Relaxed structures: P21/m ZrSe3(001) on Fd-3m Ge(100)

3 cells of ZrSe3(001) on 4 of Ge(100), with [100] along [001]; the film is strained by +4.4% and +0.3% in the plane and −0.5% along its normal. The learned potential PET-MAD placed the film on the substrate, for up to three pairs of terminations. DFT then relaxed up to 6 Å on each side of the interface, with the rest of the substrate held and the rest of the film rigid, and the same atoms of each slab alone.

The interface (64 Ge, 8 H, 54 Se and 18 Zr atoms), relaxed in r2SCAN+rVV10:
144
Lattice="4.0008 4.0008 0 -8.0016 8.0016 0 0 0 64" pbc="T T F"
H -1.188 2.007 7.382
H 1.194 2.016 7.377
H -5.189 6.008 7.382
H -2.807 6.016 7.377
H -1.188 6.008 7.382
H 1.194 6.016 7.377
H -5.189 10.009 7.382
H -2.807 10.017 7.377
Ge 0.005 2.009 8.321
Ge -3.996 6.01 8.321
Ge 0.005 6.01 8.321
Ge -3.996 10.011 8.321
Ge 0.003 0.008 9.698
Ge -3.997 4.009 9.698
Ge 0.003 4.009 9.698
Ge -3.997 8.01 9.698
Ge -1.997 4.005 11.107
Ge 2.004 4.005 11.107
Ge -5.998 8.006 11.107
Ge -1.997 8.006 11.107
Ge -2 2.005 12.528
Ge 2.001 2.005 12.528
Ge -6 6.005 12.528
Ge -2 6.005 12.528
Ge 0 2 13.945
Ge -4.001 6.001 13.945
Ge 0 6.001 13.945
Ge -4.001 10.002 13.945
Ge 0 0 15.36
Ge -4.001 4.001 15.36
Ge 0 4.001 15.36
Ge -4.001 8.002 15.36
Ge -2 4.001 16.774
Ge 2 4.001 16.774
Ge -6.001 8.002 16.774
Ge -2 8.002 16.774
Ge -2 2 18.189
Ge 2 2 18.189
Ge -6.001 6.001 18.189
Ge -2 6.001 18.189
Ge 0 2 19.603
Ge -4.001 6.001 19.603
Ge 0 6.001 19.603
Ge -4.001 10.002 19.603
Ge 0 0 21.018
Ge -4.001 4.001 21.018
Ge 0 4.001 21.018
Ge -4.001 8.002 21.018
Ge -2 4.001 22.432
Ge 2 4.001 22.432
Ge -6.001 8.002 22.432
Ge -2 8.002 22.432
Ge -2 2 23.847
Ge 2 2 23.847
Ge -6.001 6.001 23.847
Ge -2 6.001 23.847
Ge -0.014 6.019 25.213
Ge -3.987 9.981 25.213
Ge -0.001 1.999 25.302
Ge -4.002 6 25.336
Ge -0.061 4.073 26.655
Ge -0.017 7.921 26.72
Ge -3.989 8.078 26.72
Ge -3.944 11.926 26.656
Ge 1.997 3.997 27.973
Ge -2.034 3.991 28.179
Ge -5.973 8.007 28.18
Ge -2.003 7.998 28.192
Ge -1.249 1.895 29.28
Ge 1.241 2.099 29.282
Ge -5.306 6.004 29.437
Ge -2.703 5.991 29.438
Se 1.072 2.921 31.638
Se 2.913 5.066 31.634
Se 0.14 7.509 31.55
Se -4.157 8.483 31.553
Se -1.892 5.555 31.686
Se -6.126 6.435 31.683
Zr 0.556 5.323 33.105
Zr -2.007 7.997 33.126
Zr -4.57 10.67 33.107
Se -1.359 3.327 34.101
Se -6.672 8.65 34.101
Se -4.016 5.988 34.157
Se 1.988 3.99 35.051
Se -0.688 6.634 35.117
Se -3.335 9.35 35.118
Zr -0.016 1.986 36.064
Zr -2.683 4.654 36.064
Zr -5.35 7.321 36.064
Se -2.129 2.472 37.728
Se -0.54 4.204 37.67
Se -4.796 5.139 37.728
Se -3.207 6.872 37.67
Se -7.464 7.806 37.728
Se -5.874 9.539 37.67
Se 1.856 3.935 40.92
Se -0.812 6.602 40.92
Se -3.479 9.269 40.92
Se 0.275 2.196 40.979
Se -2.393 4.864 40.979
Se -5.06 7.531 40.979
Zr -0.248 4.415 42.588
Zr -2.915 7.083 42.588
Zr -5.582 9.75 42.588
Se -2.258 2.41 43.505
Se -4.925 5.077 43.505
Se -7.593 7.744 43.505
Se 1.084 3.083 44.556
Se -1.583 5.75 44.556
Se -4.25 8.417 44.556
Zr -0.927 1.075 45.476
Zr -3.594 3.742 45.476
Zr -6.261 6.41 45.476
Se -1.451 3.293 47.082
Se 0.96 5.561 47.14
Se -4.118 5.96 47.082
Se -1.707 8.229 47.14
Se -6.785 8.628 47.082
Se -4.374 10.896 47.14
Se 0.944 3.024 50.332
Se -1.723 5.691 50.332
Se -4.39 8.358 50.332
Se -0.637 1.285 50.391
Se -3.304 3.952 50.391
Se -5.971 6.62 50.391
Zr -1.159 3.504 52
Zr -3.826 6.171 52
Zr -6.493 8.839 52
Se 0.834 5.501 52.923
Se -1.833 8.169 52.923
Se -4.5 10.836 52.923
Se 0.172 2.171 53.96
Se -2.495 4.838 53.96
Se -5.163 7.505 53.96
Zr 2.158 4.161 54.892
Zr -0.51 6.828 54.892
Zr -3.177 9.495 54.892
Se 0.009 4.667 56.534
Se 1.653 6.334 56.511
Se -2.658 7.334 56.534
Se -1.014 9.001 56.511
Se -5.325 10.001 56.534
Se -3.681 11.668 56.511

The strained slab of P21/m ZrSe3(001) alone (54 Se and 18 Zr atoms), relaxed in r2SCAN+rVV10:
72
Lattice="4.0008 4.0008 0 -8.0016 8.0016 0 0 0 38.4" pbc="T T F"
Se 1.144 3.149 6.728
Se 2.807 4.809 6.732
Se -1.521 5.818 6.726
Se 0.141 7.478 6.734
Se -4.191 8.482 6.73
Se -2.528 10.143 6.73
Zr 0.642 5.312 8.357
Zr -2.026 7.979 8.357
Zr -4.693 10.646 8.357
Se -1.361 3.31 9.262
Se -4.028 5.977 9.262
Se -6.695 8.644 9.262
Se 1.976 3.979 10.329
Se -0.691 6.646 10.33
Se -3.358 9.313 10.33
Zr -0.028 1.975 11.233
Zr -2.696 4.642 11.233
Zr -5.363 7.309 11.233
Se -0.552 4.193 12.839
Se -3.219 6.86 12.839
Se -5.886 9.527 12.839
Se -2.142 2.46 12.897
Se -4.809 5.128 12.897
Se -7.476 7.795 12.897
Se 0.262 2.185 16.148
Se 1.843 3.923 16.089
Se -2.405 4.852 16.148
Se -0.824 6.591 16.089
Se -5.072 7.519 16.148
Se -3.491 9.258 16.089
Zr -0.26 4.404 17.757
Zr -2.928 7.071 17.757
Zr -5.595 9.738 17.757
Se -2.271 2.398 18.674
Se -4.938 5.066 18.674
Se -7.605 7.733 18.674
Se 1.072 3.071 19.725
Se -1.595 5.739 19.725
Se -4.263 8.406 19.725
Zr -0.939 1.064 20.645
Zr -3.607 3.731 20.645
Zr -6.274 6.398 20.645
Se -1.463 3.282 22.251
Se 0.948 5.55 22.309
Se -4.13 5.949 22.251
Se -1.719 8.217 22.309
Se -6.798 8.616 22.251
Se -4.387 10.884 22.309
Se 0.932 3.012 25.501
Se -1.735 5.679 25.501
Se -4.402 8.347 25.501
Se -0.649 1.274 25.56
Se -3.316 3.941 25.56
Se -5.984 6.608 25.56
Zr -1.172 3.493 27.169
Zr -3.839 6.16 27.169
Zr -6.506 8.827 27.169
Se 0.822 5.49 28.092
Se -1.845 8.157 28.092
Se -4.513 10.824 28.092
Se 0.159 2.159 29.129
Se -2.508 4.826 29.129
Se -5.175 7.494 29.129
Zr 2.145 4.149 30.061
Zr -0.522 6.816 30.061
Zr -3.189 9.484 30.061
Se -0.004 4.655 31.703
Se 1.641 6.322 31.68
Se -2.671 7.322 31.703
Se -1.027 8.989 31.68
Se -5.338 9.989 31.703
Se -3.694 11.656 31.68
